Relaxed surfaces of La2Pt2Ge2SnIn (Amm2)

Miller indices refer to the conventional cell with roughly a = 4.4 Å, b = 4.5 Å, c = 18.3 Å. A slab's termination, or an adsorbate's site, needn't be the most stable one. Unless it was free, the lattice is the bulk crystal's, which may come from another functional.

A (113) slab (6 Ge, 3 In, 6 La, 6 Pt and 3 Sn atoms), relaxed in RPBE with the first 8 atoms held:
24
Lattice="6.3579 0 0 1.6886 10.6043 0 0 0 22.6807" pbc="T T F"
Pt 3.113 4.266 10.659
Ge 4.735 8.31 10.915
La 6.292 5.35 11.205
Sn 4.669 2.066 11.331
In 1.49 2.114 11.355
La 1.556 9.438 11.483
Ge 3.113 6.46 11.763
Pt 4.735 10.508 12.022
Ge 1.692 9.562 8.235
Sn 1.588 3.298 8.318
In 4.695 3.402 8.296
Pt 6.439 5.56 8.291
Ge 6.082 7.979 8.514
La 3.061 6.7 8.573
La 3.047 0.17 8.828
Pt 6.231 1.226 9.21
Pt 6.273 2.921 13.476
La 3.099 4.007 13.862
Ge 1.654 6.783 14.079
La 4.784 8.094 14.105
Sn 1.539 0.81 14.383
In 4.638 0.816 14.379
Pt 1.61 9.211 14.387
Ge 6.078 5.185 14.45

A (113) slab (6 Ge, 3 In, 6 La, 6 Pt and 3 Sn atoms), relaxed in RPBE with the first 13 atoms held:
24
Lattice="6.3579 0 0 1.6886 10.6043 0 0 0 22.6807" pbc="T T F"
In 4.695 3.402 7.046
Pt 6.439 5.56 7.041
Ge 1.692 9.562 6.985
Sn 1.588 3.298 7.068
La 3.061 6.7 7.323
Ge 6.082 7.979 7.264
La 3.047 0.17 7.578
Pt 6.231 1.226 7.96
Pt 3.113 4.266 9.409
Ge 4.735 8.31 9.665
La 6.292 5.35 9.955
In 1.49 2.114 10.105
Sn 4.669 2.066 10.081
La 1.548 9.457 10.352
Ge 3.027 6.521 10.503
Pt 4.73 10.524 10.803
Pt 6.268 2.913 12.225
La 3.091 4.017 12.597
Ge 1.649 6.783 12.889
La 4.763 8.093 12.864
Sn 1.53 0.814 13.161
In 4.621 0.832 13.168
Ge 6.066 5.182 13.199
Pt 1.586 9.213 13.222

A (113) slab (6 Ge, 3 In, 6 La, 6 Pt and 3 Sn atoms), relaxed in RPBE with the first 13 atoms held:
24
Lattice="6.3579 0 0 1.6886 10.6043 0 0 0 22.6807" pbc="T T F"
Sn 1.539 0.81 7.047
Ge 6.078 5.185 6.98
Pt 1.61 9.211 7.044
In 4.638 0.816 7.051
La 4.784 8.094 7.325
Ge 1.654 6.783 7.352
La 3.099 4.007 7.569
Pt 6.273 2.921 7.954
Pt 4.735 10.508 9.409
Ge 3.113 6.46 9.667
La 1.556 9.438 9.948
In 1.49 2.114 10.075
Sn 4.669 2.066 10.1
La 6.304 5.332 10.331
Ge 4.851 8.24 10.496
Pt 3.11 4.253 10.82
Pt 6.237 1.228 12.217
La 3.058 0.153 12.585
La 3.075 6.699 12.864
Ge 6.09 7.977 12.972
Sn 1.596 3.284 13.144
In 4.699 3.389 13.169
Pt 6.446 5.554 13.215
Ge 1.709 9.561 13.191

A (113) slab with H added as an adsorbate (6 Ge, 1 H, 3 In, 6 La, 6 Pt and 3 Sn atoms), relaxed in RPBE with the first 13 atoms held:
25
Lattice="6.3579 0 0 1.6886 10.6043 0 0 0 22.6807" pbc="T T F"
Sn 1.539 0.81 7.047
Ge 6.078 5.185 6.98
Pt 1.61 9.211 7.044
In 4.638 0.816 7.051
La 4.784 8.094 7.325
Ge 1.654 6.783 7.352
La 3.099 4.007 7.569
Pt 6.273 2.921 7.954
Pt 4.735 10.508 9.409
Ge 3.113 6.46 9.667
La 1.556 9.438 9.948
In 1.49 2.114 10.075
Sn 4.669 2.066 10.1
La 6.299 5.315 10.312
Ge 4.956 8.211 10.422
Pt 3.098 4.253 10.835
H 2.7 8.924 12.097
Pt 6.204 1.226 12.223
La 3.001 0.148 12.529
La 2.999 6.679 12.857
Ge 5.957 7.952 12.946
Sn 1.56 3.282 13.15
In 4.655 3.371 13.175
Pt 6.398 5.542 13.196
Ge 1.631 9.593 13.357

A (113) slab with H added as an adsorbate (6 Ge, 1 H, 3 In, 6 La, 6 Pt and 3 Sn atoms), relaxed in RPBE with the first 13 atoms held:
25
Lattice="6.3579 0 0 1.6886 10.6043 0 0 0 22.6807" pbc="T T F"
In 4.695 3.402 7.046
Pt 6.439 5.56 7.041
Ge 1.692 9.562 6.985
Sn 1.588 3.298 7.068
La 3.061 6.7 7.323
Ge 6.082 7.979 7.264
La 3.047 0.17 7.578
Pt 6.231 1.226 7.96
Pt 3.113 4.266 9.409
Ge 4.735 8.31 9.665
La 6.292 5.35 9.955
In 1.49 2.114 10.105
Sn 4.669 2.066 10.081
La 1.551 9.469 10.335
Ge 2.914 6.561 10.419
Pt 4.749 10.526 10.806
H 5.062 5.823 12.116
Pt 6.291 2.926 12.23
La 3.158 4.043 12.538
La 4.81 8.09 12.846
Ge 1.779 6.811 12.895
Sn 1.572 0.837 13.167
In 4.644 0.836 13.16
Pt 1.629 9.239 13.209
Ge 6.148 5.152 13.37

A (113) slab with H added as an adsorbate (6 Ge, 1 H, 3 In, 6 La, 6 Pt and 3 Sn atoms), relaxed in RPBE with the first 13 atoms held:
25
Lattice="6.3579 0 0 1.6886 10.6043 0 0 0 22.6807" pbc="T T F"
In 4.695 3.402 7.046
Pt 6.439 5.56 7.041
Ge 1.692 9.562 6.985
Sn 1.588 3.298 7.068
La 3.061 6.7 7.323
Ge 6.082 7.979 7.264
La 3.047 0.17 7.578
Pt 6.231 1.226 7.96
Pt 3.113 4.266 9.409
Ge 4.735 8.31 9.665
La 6.292 5.35 9.955
In 1.49 2.114 10.105
Sn 4.669 2.066 10.081
La 1.56 9.463 10.353
Ge 3.003 6.53 10.47
Pt 4.77 10.528 10.791
Pt 6.28 2.888 12.241
La 3.072 4.014 12.597
Ge 1.681 6.819 12.836
La 4.674 8.097 12.888
Sn 1.479 0.733 13.131
In 4.56 0.891 13.205
Ge 6.112 5.171 13.189
Pt 7.789 9.239 13.401
H 6.469 8.955 14.375

A (113) slab with H added as an adsorbate (6 Ge, 1 H, 3 In, 6 La, 6 Pt and 3 Sn atoms), relaxed in RPBE with the first 13 atoms held:
25
Lattice="6.3579 0 0 1.6886 10.6043 0 0 0 22.6807" pbc="T T F"
Sn 1.539 0.81 7.047
Ge 6.078 5.185 6.98
Pt 1.61 9.211 7.044
In 4.638 0.816 7.051
La 4.784 8.094 7.325
Ge 1.654 6.783 7.352
La 3.099 4.007 7.569
Pt 6.273 2.921 7.954
Pt 4.735 10.508 9.409
Ge 3.113 6.46 9.667
La 1.556 9.438 9.948
In 1.49 2.114 10.075
Sn 4.669 2.066 10.1
La 6.302 5.307 10.308
Ge 4.936 8.216 10.431
Pt 3.105 4.24 10.826
Pt 6.224 1.264 12.209
La 3.039 0.196 12.53
La 2.985 6.593 12.827
Ge 5.827 7.945 12.935
Ge 1.606 9.522 13.098
Sn 1.558 3.281 13.171
In 4.67 3.377 13.192
Pt 6.412 5.564 13.196
H 1.53 9.45 14.682

A (113) slab with CH3 added as an adsorbate (1 C, 6 Ge, 3 H, 3 In, 6 La, 6 Pt and 3 Sn atoms), relaxed in RPBE with the first 13 atoms held:
28
Lattice="6.3579 0 0 1.6886 10.6043 0 0 0 22.6807" pbc="T T F"
Sn 1.539 0.81 7.047
Ge 6.078 5.185 6.98
Pt 1.61 9.211 7.044
In 4.638 0.816 7.051
La 4.784 8.094 7.325
Ge 1.654 6.783 7.352
La 3.099 4.007 7.569
Pt 6.273 2.921 7.954
Pt 4.735 10.508 9.409
Ge 3.113 6.46 9.667
La 1.556 9.438 9.948
In 1.49 2.114 10.075
Sn 4.669 2.066 10.1
La 6.304 5.304 10.307
Ge 4.943 8.214 10.426
Pt 3.107 4.238 10.83
Pt 6.225 1.248 12.203
La 3.038 0.192 12.509
La 2.991 6.59 12.811
Ge 5.843 7.945 12.915
Sn 1.557 3.276 13.171
In 4.674 3.364 13.195
Pt 6.41 5.56 13.196
Ge 1.615 9.535 13.163
C 1.578 9.546 15.219
H 1.622 8.529 15.635
H 7.022 10.033 15.586
H 2.442 10.122 15.579

A (113) slab with CH3 added as an adsorbate (1 C, 6 Ge, 3 H, 3 In, 6 La, 6 Pt and 3 Sn atoms), relaxed in RPBE with the first 13 atoms held:
28
Lattice="6.3579 0 0 1.6886 10.6043 0 0 0 22.6807" pbc="T T F"
In 4.695 3.402 7.046
Pt 6.439 5.56 7.041
Ge 1.692 9.562 6.985
Sn 1.588 3.298 7.068
La 3.061 6.7 7.323
Ge 6.082 7.979 7.264
La 3.047 0.17 7.578
Pt 6.231 1.226 7.96
Pt 3.113 4.266 9.409
Ge 4.735 8.31 9.665
La 6.292 5.35 9.955
In 1.49 2.114 10.105
Sn 4.669 2.066 10.081
La 1.55 9.483 10.327
Ge 2.923 6.56 10.426
Pt 4.735 10.54 10.81
Pt 6.269 2.91 12.204
La 3.115 3.989 12.518
La 4.838 8.191 12.81
Ge 1.909 6.815 12.863
Sn 1.532 0.836 13.172
In 4.633 0.859 13.199
Ge 6.168 5.219 13.183
Pt 1.579 9.224 13.196
C 6.283 5.166 15.234
H 0.799 4.585 15.556
H 5.382 4.67 15.622
H 6.352 6.176 15.661
